Relaxed surfaces of Ba2SnHfS6 (P21/c)

Miller indices refer to the conventional cell with roughly a = 7.8 Å, b = 14.6 Å, c = 8.6 Å, beta = 90.1°. A slab's termination, or an adsorbate's site, needn't be the most stable one. Unless it was free, the lattice is the bulk crystal's, which may come from another functional.

A (100) slab (16 Ba, 8 Hf, 48 S and 8 Sn atoms), relaxed in r2SCAN+rVV10:
80
Lattice="8.6101 0 0 0 14.4099 0 0 0 29.5688" pbc="T T F"
S 2.242 2.609 7.427
S 6.547 4.596 7.427
S 4.727 8.556 7.87
S 0.422 13.058 7.87
S 1.407 7.257 8.03
Ba 8.025 9.528 7.971
Ba 3.72 12.087 7.971
S 5.713 14.358 8.03
Sn 1.325 0.779 8.512
Sn 5.63 6.426 8.512
Ba 4.847 2.567 9.42
Ba 0.542 4.638 9.42
Hf 2.806 8.081 9.766
S 1.881 10.336 9.755
S 6.186 11.278 9.755
Hf 7.111 13.534 9.766
S 8.253 1.51 10.105
S 3.948 5.695 10.105
S 7.272 7.272 10.135
S 2.967 14.343 10.135
S 2.429 3.036 11.672
S 6.734 4.169 11.672
S 1.444 7.253 11.771
S 4.548 8.697 11.811
S 0.243 12.918 11.811
S 5.749 14.361 11.771
Ba 8.02 9.811 11.926
Ba 3.715 11.804 11.926
Hf 1.454 0.843 11.993
Hf 5.759 6.362 11.993
Ba 4.938 2.455 13.634
Ba 0.633 4.75 13.634
Sn 2.92 8.076 13.709
Sn 7.225 13.539 13.709
S 8.352 1.468 13.831
S 4.047 5.737 13.831
S 7.163 7.253 13.832
S 2.858 14.361 13.832
S 1.836 10.263 13.914
S 6.141 11.352 13.914
S 5.752 0.049 15.737
S 2.469 3.058 15.655
S 6.774 4.147 15.655
S 1.447 7.156 15.737
S 4.563 8.673 15.737
S 0.258 12.942 15.737
Sn 1.385 0.871 15.859
Sn 5.69 6.334 15.859
Ba 7.977 9.66 15.934
Ba 3.672 11.955 15.934
Ba 4.895 2.606 17.642
Ba 0.59 4.599 17.642
Hf 2.851 8.048 17.576
Hf 7.156 13.567 17.576
S 2.861 0.048 17.797
S 8.368 1.492 17.758
S 4.062 5.713 17.758
S 7.166 7.157 17.797
S 1.876 10.241 17.897
S 6.181 11.374 17.897
S 5.643 0.067 19.433
S 1.338 7.138 19.433
S 4.662 8.715 19.464
S 0.357 12.9 19.464
Hf 1.5 0.876 19.803
S 2.424 3.131 19.814
S 6.729 4.073 19.814
Hf 5.805 6.329 19.803
Ba 8.068 9.772 20.149
Ba 3.763 11.843 20.149
Sn 2.98 7.984 21.057
Sn 7.285 13.631 21.057
S 2.898 0.052 21.538
S 7.203 7.153 21.538
Ba 4.89 2.323 21.597
Ba 0.585 4.882 21.597
S 8.188 1.352 21.698
S 3.883 5.853 21.698
S 2.063 9.814 22.142
S 6.368 11.801 22.142

A (11-1) slab (16 Ba, 8 Hf, 48 S and 8 Sn atoms), relaxed in r2SCAN+rVV10 with the first 38 atoms held:
80
Lattice="11.6448 0 0 -5.2819 15.5335 0 0 0 28.6713" pbc="T T F"
S 2.308 6.643 12.291
Ba 6.558 10.686 12.659
S -1.956 11.333 12.662
Sn 4.851 7.068 12.857
S 7.525 0.149 13.145
S -0.939 7.818 13.106
S 3.889 12.37 13.13
Ba 5.617 2.783 13.281
Sn 4.693 14.671 13.263
S 10.771 1.561 13.372
S -4.408 13.972 13.377
Sn 1.67 0.863 13.485
Ba 0.745 12.751 13.468
S 2.474 3.164 13.618
S 7.302 7.715 13.643
S -1.162 15.385 13.603
Sn 1.512 8.466 13.892
S 8.318 4.2 14.087
Ba -0.195 4.848 14.09
S 4.055 8.891 14.458
S 5.011 5.518 14.98
Ba -2.436 9.709 15.37
S 0.708 10.217 15.39
Hf 7.527 6.016 15.472
S 1.776 6.71 15.84
S 6.508 11.289 15.771
Ba 8.268 1.61 15.913
S 4.957 14.587 15.885
S -1.83 12.858 16.04
Hf -4.346 13.558 16.03
S 1.83 0.51 16.09
Hf -0.936 15.343 16.1
Ba 3.377 11.758 16.217
S 1.406 14.314 16.245
S -1.776 6.658 16.29
S 5.137 2.078 16.359
S -0.708 3.15 16.739
Hf 4.118 7.352 16.658
S 7.394 0.757 8.046
S 8.229 5.134 8.058
Ba -0.199 5.41 8.136
S 10.85 2.246 8.225
S 3.298 9.552 8.275
Sn 8.468 2.796 8.508
S 2.755 6.126 8.712
Ba 5.718 7.323 8.704
S -0.147 8.234 9.325
Hf 2.265 8.204 9.962
Ba 3.436 11.979 10.079
S 0.945 13.557 10.304
S 8.273 8.888 10.393
Hf 7.137 0.266 10.597
S 4.997 1.373 10.611
Ba 2.9 3.761 10.62
Hf 10.807 1.93 10.732
S 4.519 15.004 10.657
S 1.438 0.993 10.857
Ba -1.942 14.207 10.905
S 8.336 2.652 10.957
S -0.243 4.326 11.002
S 4.622 8.819 11.053
S 5.597 5.33 11.279
Hf -1.188 9.398 11.31
Ba 8.637 5.866 11.365
S 1.366 10.009 11.726
Ba 2.557 3.489 16.817
S 6.608 7.901 17.009
S 7.604 4.519 17.866
Sn -1.53 4.95 18.008
S 3.561 9.252 18.099
Ba 0.493 8.43 18.199
S 4.107 5.686 18.549
Sn -2.104 12.904 18.468
S -4.513 13.388 18.543
S -1.108 15.007 18.748
S -1.912 10.546 18.874
Sn 6.388 6.362 18.993
Ba 6.555 10.286 18.964
S -0.35 5.844 19.758
S 7.041 7.638 20.759
